Relaxed structures from a DFT study of these cases, among others:
- the reaction AlBr2* + F* + HBr(g) → AlBr3* + HF(g) at a top Al atom (originally bonded to 5 F) on amorphous AlF3
- the reaction AlBr3* → Al vacancy + AlBr3(g) at a top Al atom (originally bonded to 5 F) on amorphous AlF3
- the reaction Al* + 3 F* → Al vacancy + AlF3(g) at a top Al atom (originally bonded to 5 F) on amorphous AlF3
- the reaction Al* + 3 F* + 3 HBr(g) → Al vacancy + AlBr3(g) + 3 HF(g) at a top Al atom (originally bonded to 5 F) on amorphous AlF3
- gaseous AlBr3
- the reaction AlBr2* + F* + SiBr4(g) → AlBr3* + SiFBr3(g) at a top Al atom (originally bonded to 5 F) on amorphous AlF3
- the reaction Al* + 3 F* + 3 SiBr4(g) → Al vacancy + AlBr3(g) + 3 SiFBr3(g) at a top Al atom (originally bonded to 5 F) on amorphous AlF3
- a top Al atom (originally bonded to 5 F) carrying 2 Br (the surface has 2 F fewer) on amorphous AlF3

They can include metastable forms and reference structures, such as a clean host or a free molecule. Learned potentials proposed many of the starting structures, and made any amorphous part.

A slab (Al26Br3F75), relaxed in r2SCAN+rVV10 with the first 46 atoms held:
104
Lattice="11.8 0 0 0 11.8 0 0 0 30" pbc="T T F"
F 4.232 4.825 6
F 7.532 1.779 6.13
F 10.342 5.325 6.443
F 2.016 9.974 6.829
F 7.903 9.888 6.899
Al 4.697 4.267 7.444
F 6.122 3.341 7.53
Al 11.364 5.458 7.707
F 3.71 11.646 7.723
Al 7.35 1.844 7.753
F 1.009 4.67 7.779
F 11.747 7.155 7.963
F 8.115 0.281 8.149
F 3.412 3.431 8.271
Al 2.283 10.611 8.316
F 5.844 1.202 8.478
F 8.47 3.032 8.482
Al 7.776 10.323 8.475
F 5.192 5.487 8.572
F 8.336 5.902 8.649
F 10.634 9.55 8.709
F 6.002 10.549 8.81
F 1.229 0.101 8.916
F 10.462 4.67 9.047
F 7.917 8.578 9.028
F 1.334 9.37 9.172
Al 4.735 11.797 9.189
F 10.519 0.716 9.45
Al 11.653 8.364 9.37
F 3.644 1.397 9.634
Al 8.75 4.389 9.651
F 3.485 10.546 9.693
F 10.215 7.314 9.765
F 1.349 2.265 10.023
F 6.98 4.283 10.031
F 1.316 7.132 9.981
Al 8.42 7.184 9.966
Al 3.026 3.008 10.056
Al 0.193 0.911 10.197
F 8.186 10.702 10.195
F 4.612 3.821 10.345
F 2.213 4.594 10.252
F 6.625 6.798 10.317
F 7.722 1.379 10.414
Al 5.566 5.362 10.387
F 4.015 6.357 10.532
F 5.337 0.232 10.86
F 8.83 5.689 10.912
F 9.326 3.313 10.967
Al 2.274 6.209 11.135
F 11.504 8.979 11.099
Al 8.446 0.184 11.345
F 0.587 11.409 11.319
F 8.594 8.206 11.448
F 11.28 1.918 11.497
F 9.964 11.058 11.715
F 3.24 2.511 11.798
F 0.692 5.846 11.951
F 5.258 9.841 12.018
F 5.864 5.149 12.196
F 2.442 7.544 12.316
F 3.056 5.133 12.442
Al 11.436 10.212 12.386
F 9.109 1.278 12.543
Al 10.081 2.748 12.534
F 7.116 11.617 12.476
F 3.443 11.75 12.534
F 5.319 7.411 12.648
Al 5.291 11.553 12.579
F 10.928 4.268 12.657
F 10.158 6.771 12.892
F 1.377 1.763 13.048
F 1.114 9.501 13.07
F 7.69 6.619 13.167
Al 8.849 8.019 13.208
Al 3.166 1.576 13.328
F 10.163 9.264 13.289
F 4.99 1.369 13.411
F 7.344 9.058 13.42
Al 11.53 5.741 13.468
Al 5.46 8.947 13.581
F 11.618 11.45 13.744
Al 6.064 6.175 13.762
F 3.697 8.948 13.892
F 10.985 2.143 13.99
Br 8.229 3.497 13.962
Al 2.033 8.232 14.028
Al 2.948 4.954 14.138
F 0.489 7.214 14.056
F 1.178 4.756 14.222
F 5.466 10.673 14.169
F 3.199 3.196 14.271
F 4.699 5.197 14.41
Al 0.55 1.064 14.492
F 2.421 0.752 14.744
F 2.788 6.607 14.683
F 5.777 7.7 14.841
F 10.508 5.298 14.896
F 6.989 5.579 15.22
Al 8.782 5.311 15.537
F 1.737 8.911 15.515
Br 9.052 7.749 15.665
F 0.275 1.189 16.101
Br 8.92 4.47 17.603

A slab (Al26Br3F75), relaxed in r2SCAN+rVV10 with the first 46 atoms held:
104
Lattice="11.8 0 0 0 11.8 0 0 0 30" pbc="T T F"
F 4.232 4.825 6
F 7.532 1.779 6.13
F 10.342 5.325 6.443
F 2.016 9.974 6.829
F 7.903 9.888 6.899
Al 4.697 4.267 7.444
F 6.122 3.341 7.53
Al 11.364 5.458 7.707
F 3.71 11.646 7.723
Al 7.35 1.844 7.753
F 1.009 4.67 7.779
F 11.747 7.155 7.963
F 8.115 0.281 8.149
F 3.412 3.431 8.271
Al 2.283 10.611 8.316
F 5.844 1.202 8.478
F 8.47 3.032 8.482
Al 7.776 10.323 8.475
F 5.192 5.487 8.572
F 8.336 5.902 8.649
F 10.634 9.55 8.709
F 6.002 10.549 8.81
F 1.229 0.101 8.916
F 10.462 4.67 9.047
F 7.917 8.578 9.028
F 1.334 9.37 9.172
Al 4.735 11.797 9.189
F 10.519 0.716 9.45
Al 11.653 8.364 9.37
F 3.644 1.397 9.634
Al 8.75 4.389 9.651
F 3.485 10.546 9.693
F 10.215 7.314 9.765
F 1.349 2.265 10.023
F 6.98 4.283 10.031
F 1.316 7.132 9.981
Al 8.42 7.184 9.966
Al 3.026 3.008 10.056
Al 0.193 0.911 10.197
F 8.186 10.702 10.195
F 4.612 3.821 10.345
F 2.213 4.594 10.252
F 6.625 6.798 10.317
F 7.722 1.379 10.414
Al 5.566 5.362 10.387
F 4.015 6.357 10.532
F 5.325 0.186 10.875
F 8.827 5.689 10.904
F 9.275 3.343 11.02
Al 2.3 6.217 11.108
F 11.464 8.987 11.099
F 0.539 11.389 11.32
Al 8.426 0.208 11.387
F 11.208 1.863 11.511
F 8.572 8.137 11.501
F 3.245 2.48 11.795
F 9.91 11.107 11.846
F 0.715 5.878 11.862
F 5.28 9.769 12.05
F 5.858 5.07 12.168
F 2.482 7.537 12.309
F 3.051 5.119 12.396
Al 11.41 10.184 12.417
F 11.084 4.206 12.506
F 7.107 11.567 12.492
F 3.44 11.691 12.548
F 8.948 1.422 12.617
Al 10.065 2.788 12.578
F 5.366 7.359 12.623
Al 5.283 11.482 12.597
F 10.161 6.649 12.858
F 1.373 1.703 13.031
F 1.125 9.481 13.043
F 7.699 6.454 13.206
Al 3.168 1.536 13.322
Al 11.603 5.696 13.347
Al 8.869 7.877 13.264
F 10.161 9.167 13.315
F 4.989 1.306 13.419
F 7.379 8.939 13.513
Al 5.504 8.857 13.616
Al 6.05 6.063 13.697
F 9.073 3.748 13.804
F 11.618 11.401 13.779
F 10.984 2.11 13.998
F 0.486 7.195 13.965
Al 2.03 8.199 14.016
F 3.746 8.835 13.955
F 1.196 4.657 14.082
Al 2.906 4.917 14.087
F 3.219 3.165 14.247
F 5.487 10.593 14.192
F 4.589 5.256 14.318
Al 0.551 1.031 14.495
F 2.426 0.736 14.749
F 2.681 6.547 14.699
F 10.819 5.171 14.836
F 5.833 7.521 14.836
Al 9.211 4.695 15.382
Br 6.851 4.54 15.507
F 1.707 8.902 15.486
Br 9.074 7.308 15.673
F 0.288 1.143 16.106
Br 9.788 3.559 17.229

A slab (Al26Br3F75), relaxed in r2SCAN+rVV10 with the first 46 atoms held:
104
Lattice="11.8 0 0 0 11.8 0 0 0 30" pbc="T T F"
F 4.232 4.825 6
F 7.532 1.779 6.13
F 10.342 5.325 6.443
F 2.016 9.974 6.829
F 7.903 9.888 6.899
Al 4.697 4.267 7.444
F 6.122 3.341 7.53
Al 11.364 5.458 7.707
F 3.71 11.646 7.723
Al 7.35 1.844 7.753
F 1.009 4.67 7.779
F 11.747 7.155 7.963
F 8.115 0.281 8.149
F 3.412 3.431 8.271
Al 2.283 10.611 8.316
F 5.844 1.202 8.478
F 8.47 3.032 8.482
Al 7.776 10.323 8.475
F 5.192 5.487 8.572
F 8.336 5.902 8.649
F 10.634 9.55 8.709
F 6.002 10.549 8.81
F 1.229 0.101 8.916
F 10.462 4.67 9.047
F 7.917 8.578 9.028
F 1.334 9.37 9.172
Al 4.735 11.797 9.189
F 10.519 0.716 9.45
Al 11.653 8.364 9.37
F 3.644 1.397 9.634
Al 8.75 4.389 9.651
F 3.485 10.546 9.693
F 10.215 7.314 9.765
F 1.349 2.265 10.023
F 6.98 4.283 10.031
F 1.316 7.132 9.981
Al 8.42 7.184 9.966
Al 3.026 3.008 10.056
Al 0.193 0.911 10.197
F 8.186 10.702 10.195
F 4.612 3.821 10.345
F 2.213 4.594 10.252
F 6.625 6.798 10.317
F 7.722 1.379 10.414
Al 5.566 5.362 10.387
F 4.015 6.357 10.532
F 5.346 0.239 10.854
F 8.838 5.693 10.905
F 9.315 3.348 11.017
Al 2.285 6.206 11.119
F 11.474 8.97 11.113
F 0.52 11.401 11.329
Al 8.439 0.189 11.358
F 11.255 1.928 11.498
F 8.628 8.178 11.473
F 3.231 2.503 11.795
F 9.905 11.026 11.823
F 0.7 5.815 11.914
F 5.313 9.847 11.999
F 5.818 5.131 12.177
F 2.468 7.552 12.275
F 3.103 5.136 12.406
Al 11.401 10.171 12.427
F 7.119 11.612 12.483
F 3.457 11.735 12.521
F 9.052 1.325 12.56
Al 10.069 2.756 12.582
F 5.285 7.433 12.606
Al 5.302 11.558 12.571
F 10.953 4.249 12.764
F 1.376 1.719 13.045
F 7.614 6.575 13.04
F 10.148 6.645 12.982
F 1.137 9.522 13.039
Al 8.833 7.904 13.239
Al 3.17 1.558 13.322
F 4.996 1.364 13.399
F 10.161 9.144 13.37
Al 11.62 5.733 13.47
F 7.381 9.002 13.485
Al 5.475 8.962 13.563
Al 6.013 6.19 13.69
F 3.704 8.995 13.836
F 11.606 11.395 13.79
F 0.545 7.259 13.933
F 10.983 2.074 13.995
Al 2.073 8.249 13.98
F 1.273 4.701 14.108
Al 3.005 4.932 14.096
Br 8.329 3.6 14.17
F 5.485 10.677 14.159
F 3.238 3.167 14.255
F 4.716 5.167 14.389
Al 0.56 1.022 14.498
F 2.815 6.596 14.626
F 2.436 0.721 14.737
F 5.721 7.719 14.809
F 8.818 7.333 14.991
F 6.872 5.68 15.182
F 1.766 8.891 15.482
Al 8.565 5.676 15.718
Br 10.934 5.332 15.809
F 0.311 1.182 16.109
Br 8.144 5.565 17.925

A slab (Al26Br3F75), relaxed in r2SCAN+rVV10 with the first 46 atoms held:
104
Lattice="11.8 0 0 0 11.8 0 0 0 30" pbc="T T F"
F 4.232 4.825 6
F 7.532 1.779 6.13
F 10.342 5.325 6.443
F 2.016 9.974 6.829
F 7.903 9.888 6.899
Al 4.697 4.267 7.444
F 6.122 3.341 7.53
Al 11.364 5.458 7.707
F 3.71 11.646 7.723
Al 7.35 1.844 7.753
F 1.009 4.67 7.779
F 11.747 7.155 7.963
F 8.115 0.281 8.149
F 3.412 3.431 8.271
Al 2.283 10.611 8.316
F 5.844 1.202 8.478
F 8.47 3.032 8.482
Al 7.776 10.323 8.475
F 5.192 5.487 8.572
F 8.336 5.902 8.649
F 10.634 9.55 8.709
F 6.002 10.549 8.81
F 1.229 0.101 8.916
F 10.462 4.67 9.047
F 7.917 8.578 9.028
F 1.334 9.37 9.172
Al 4.735 11.797 9.189
F 10.519 0.716 9.45
Al 11.653 8.364 9.37
F 3.644 1.397 9.634
Al 8.75 4.389 9.651
F 3.485 10.546 9.693
F 10.215 7.314 9.765
F 1.349 2.265 10.023
F 6.98 4.283 10.031
F 1.316 7.132 9.981
Al 8.42 7.184 9.966
Al 3.026 3.008 10.056
Al 0.193 0.911 10.197
F 8.186 10.702 10.195
F 4.612 3.821 10.345
F 2.213 4.594 10.252
F 6.625 6.798 10.317
F 7.722 1.379 10.414
Al 5.566 5.362 10.387
F 4.015 6.357 10.532
F 5.323 0.193 10.872
F 9.362 3.307 10.904
F 8.823 5.695 10.917
Al 2.288 6.212 11.122
F 11.498 8.979 11.102
F 0.594 11.389 11.315
Al 8.447 0.202 11.365
F 11.228 1.851 11.527
F 8.572 8.163 11.481
F 3.25 2.483 11.798
F 9.955 11.074 11.764
F 0.719 5.886 11.926
F 5.269 9.777 12.051
F 5.912 5.1 12.184
F 2.482 7.537 12.324
F 3.072 5.119 12.427
Al 11.446 10.213 12.389
F 7.109 11.557 12.472
F 3.439 11.698 12.541
F 9.009 1.325 12.587
Al 9.99 2.811 12.56
F 11.109 4.195 12.591
F 5.388 7.365 12.641
Al 5.291 11.499 12.59
F 10.175 6.714 12.935
F 1.366 1.787 13.054
F 1.112 9.464 13.086
Al 8.886 7.961 13.216
Al 3.155 1.535 13.323
F 7.757 6.539 13.317
F 10.173 9.222 13.285
F 4.981 1.309 13.427
F 8.842 3.693 13.435
Al 11.577 5.672 13.416
F 7.384 8.985 13.494
Al 5.502 8.879 13.614
Al 6.1 6.083 13.708
F 11.629 11.433 13.756
F 10.928 2.129 14.012
Al 2.045 8.187 14.033
F 3.751 8.851 13.958
Al 2.962 4.909 14.118
F 0.51 7.151 14.056
F 1.211 4.704 14.203
F 5.491 10.607 14.192
F 3.232 3.162 14.27
F 4.713 5.164 14.371
Al 0.505 1.093 14.474
F 2.398 0.725 14.729
F 2.8 6.551 14.693
F 5.856 7.542 14.848
F 10.628 5.225 14.913
F 1.743 8.853 15.526
Br 7.199 4.734 15.668
Br 9.2 7.879 15.765
F 0.289 1.22 16.097
Al 9.355 5.549 16.062
Br 10.063 4.911 18.071
